Relaxed structures: Fd-3m LaNi2(110) on F-43m AlAs(110)

2 cells of LaNi2(110) on 3 of AlAs(110), with [001] along [1-1-2]; the film is strained by −4.6% and −4.6% in the plane and +6.4% along its normal. The learned potential PET-MAD placed the film on the substrate, for up to three pairs of terminations. DFT then relaxed up to 6 Å on each side of the interface, with the rest of the substrate held and the rest of the film rigid, and the same atoms of each slab alone.

The strained slab of Fd-3m LaNi2(110) alone (20 La and 40 Ni atoms), relaxed in r2SCAN+rVV10:
60
Lattice="4.0073 5.6672 0 -8.0146 5.6672 0 0 0 26.88" pbc="T T F"
La -2.717 8.578 6.675
La 0.854 5.122 7.062
Ni -1.546 1.72 8.034
Ni -1.461 6.343 7.984
Ni -5.23 9.008 7.984
Ni -5.205 5.051 8.134
La 0.911 1.393 8.536
La -2.676 3.927 8.533
Ni -1.3 8.459 9.013
Ni -3.292 9.865 9.017
Ni 2.567 5.334 9.204
Ni 0.49 6.803 9.205
La -3.74 7.116 9.808
Ni -1.512 5.922 10.421
Ni -5.606 8.82 10.422
Ni -1.523 1.752 10.5
Ni -5.407 4.761 10.47
La 0.813 5.055 11.342
La -0.308 8.201 11.637
La -3.863 10.716 11.638
Ni 0.449 2.365 11.699
Ni -1.603 3.815 11.699
Ni -3.467 5.322 11.81
Ni -5.523 6.777 11.81
Ni -1.552 1.712 12.969
Ni -1.487 6.041 13.04
Ni -5.505 8.882 13.04
Ni -5.489 4.644 13.08
La -3.012 3.896 14.328
La 0.073 4.007 14.327
Ni 2.542 5.372 14.325
La -7.019 6.729 14.328
La -3.934 6.841 14.327
Ni 0.536 6.781 14.326
Ni -1.465 8.206 14.325
Ni -3.472 9.614 14.326
Ni -1.462 1.835 15.66
Ni -5.469 4.668 15.66
Ni -1.473 6.067 15.657
Ni -5.481 8.9 15.657
La 0.965 5.254 17.022
La -3.042 8.088 17.022
La 0.116 8.305 17.022
La -3.892 11.139 17.022
Ni 0.537 2.532 17.141
Ni -1.466 3.952 17.14
Ni -3.47 5.365 17.141
Ni -5.473 6.786 17.14
Ni -1.361 1.969 18.514
Ni -5.369 4.803 18.514
Ni -1.568 5.925 18.521
Ni -5.575 8.759 18.521
Ni 2.538 5.369 19.456
Ni 0.535 6.785 19.457
Ni -1.47 8.202 19.456
Ni -3.472 9.619 19.457
La -3.17 3.66 20.11
La 0.246 4.241 20.116
La -7.177 6.493 20.11
La -3.761 7.075 20.116

The interface (27 Al, 27 As, 20 La and 40 Ni atoms), relaxed in r2SCAN+rVV10:
114
Lattice="4.0073 5.6672 0 -8.0146 5.6672 0 0 0 44.8" pbc="T T F"
As -2.008 4.08 7.104
As 2 4.08 7.104
As -2.008 9.747 7.104
Al -4.011 5.238 7.783
Al -0.003 5.238 7.783
Al -4.011 10.905 7.783
Al -2.003 2.849 9.226
Al 2.004 2.848 9.226
Al -2.003 8.516 9.226
As -0.001 1.425 9.339
As -4.008 7.093 9.339
As -0.001 7.093 9.339
As -2.003 4.222 11.303
As 2.005 4.222 11.303
Al -4.006 5.652 11.342
Al 0.001 5.652 11.342
As -2.003 9.889 11.303
Al -4.006 11.32 11.342
As 0 1.417 13.325
Al -2.004 2.834 13.325
Al 2.004 2.834 13.325
As -4.007 7.084 13.325
As 0 7.084 13.325
Al -2.004 8.501 13.325
Al 0 0 15.329
As -6.011 4.25 15.329
As -2.004 4.25 15.329
As 2.004 4.25 15.329
Al -4.007 5.667 15.329
Al 0 5.667 15.329
As 0 1.417 17.332
Al -2.004 2.834 17.332
Al 2.004 2.834 17.332
As -4.007 7.084 17.332
As 0 7.084 17.332
Al -2.004 8.501 17.332
As -2.062 4.219 19.35
As -6.006 4.309 19.267
As 2.019 4.275 19.291
Al -0.048 5.612 19.305
Al 0 0.038 19.356
Al -3.994 5.722 19.419
Al -5.915 8.48 21.235
Al -2.103 8.522 21.181
As 0.025 1.507 21.322
Al -2.081 2.723 21.298
As -0.131 7.009 21.324
As -3.968 7.005 21.563
As -6.04 4.574 22.951
As 2.177 4.373 23.072
Al -0.085 5.228 23.096
Al 0.108 0.339 23.51
As -2.147 3.727 23.512
Al -3.954 5.509 23.933
La -1.202 7.898 24.382
Ni -6.183 5.256 25.297
La -5.463 8.084 25.33
La 1.801 5.693 25.675
Ni 0.04 1.27 25.779
Ni -2.128 2.605 25.754
Ni -4.082 4.034 26.031
La -1.303 5.101 25.987
Ni -3.704 6.438 26.314
Ni -4.159 10.308 27.137
Ni 0.025 3.186 27.315
Ni -0.009 7.41 27.273
La -1.972 9.151 27.8
La -6.302 6.654 28.288
Ni -4.183 8.041 28.375
Ni 1.943 3.912 28.469
Ni -2.142 6.644 28.489
La -1.523 1.121 28.572
La -2.808 4.064 28.558
Ni -0.033 5.319 28.585
Ni -0.068 3.196 29.847
Ni -4.041 10.297 29.813
Ni -0.124 7.478 29.852
Ni -4.125 6.045 29.973
Ni -0.076 1.091 31.193
Ni -2.083 2.5 31.193
Ni -4.083 3.925 31.193
Ni -6.09 5.333 31.193
La -1.623 5.282 31.196
La 1.462 5.393 31.194
La -5.63 8.116 31.196
La -2.545 8.227 31.194
Ni -0.082 3.213 32.564
Ni -4.09 6.047 32.564
Ni -0.079 7.464 32.563
Ni -4.086 10.298 32.563
Ni 1.923 3.921 33.804
Ni -0.079 5.34 33.804
Ni -2.084 6.755 33.804
Ni -4.087 8.174 33.804
La -2.481 4.071 34.079
La 2.318 6.604 34.085
La -6.488 6.905 34.079
La -1.689 9.438 34.085
Ni 0.025 3.367 35.158
Ni -3.982 6.201 35.158
Ni -0.19 7.313 35.161
Ni -4.197 10.147 35.161
Ni -0.083 1.094 36.362
Ni -2.085 2.513 36.363
Ni -4.091 3.927 36.362
Ni -6.092 5.347 36.363
Ni -0.076 3.23 37.472
Ni -4.083 6.064 37.472
Ni -0.089 7.462 37.475
Ni -4.097 10.296 37.475
La -1.865 4.958 37.758
La 1.694 5.738 37.76
La -5.872 7.792 37.758
La -2.313 8.572 37.76

The strained slab of Fd-3m LaNi2(110) alone (20 La and 40 Ni atoms), relaxed in r2SCAN+rVV10:
60
Lattice="4.0073 5.6672 0 -8.0146 5.6672 0 0 0 26.88" pbc="T T F"
La -5.485 4.057 6.606
La 1.864 5.954 7.575
La -1.775 5.765 8.12
La -5.112 8.124 8.118
Ni 0.036 1.242 8.462
Ni -1.97 2.66 8.463
Ni -4.014 3.909 8.476
Ni -6.122 5.396 8.474
Ni 0.17 3.562 9.194
Ni -0.065 7.347 9.541
Ni -4.199 10.269 9.54
Ni -4.077 6.057 9.699
La -1.807 9.268 10.669
La -2.453 3.922 10.914
Ni 1.886 3.879 10.871
Ni -0.104 5.286 10.872
La 2.265 6.524 10.86
La -6.631 6.878 10.912
Ni -2.099 6.657 10.966
Ni -4.171 8.122 10.966
Ni -4.155 5.95 12.291
Ni -0.095 7.459 12.317
Ni -4.085 10.28 12.317
Ni -0.096 3.19 12.383
Ni -0.091 1.07 13.662
Ni -2.098 2.479 13.663
Ni -4.098 3.904 13.662
Ni -6.105 5.312 13.663
La -1.637 5.261 13.665
La 1.447 5.372 13.664
La -5.645 8.095 13.665
La -2.56 8.206 13.664
Ni -0.097 3.192 15.033
Ni -4.104 6.026 15.033
Ni -0.094 7.443 15.033
Ni -4.101 10.277 15.033
Ni 1.908 3.9 16.274
Ni -0.094 5.319 16.274
Ni -2.099 6.734 16.274
Ni -4.101 8.152 16.274
La -2.496 4.05 16.549
La -6.503 6.884 16.549
La 2.304 6.583 16.555
La -1.704 9.417 16.555
Ni 0.01 3.346 17.627
Ni -3.997 6.18 17.627
Ni -0.205 7.292 17.631
Ni -4.212 10.126 17.631
Ni -0.098 1.073 18.831
Ni -2.1 2.492 18.833
Ni -4.105 3.906 18.831
Ni -6.107 5.326 18.833
Ni -0.091 3.209 19.942
Ni -4.098 6.043 19.942
Ni -0.104 7.441 19.945
Ni -4.111 10.275 19.945
La -1.88 4.937 20.228
La 1.679 5.717 20.229
La -5.887 7.771 20.228
La -2.328 8.551 20.229
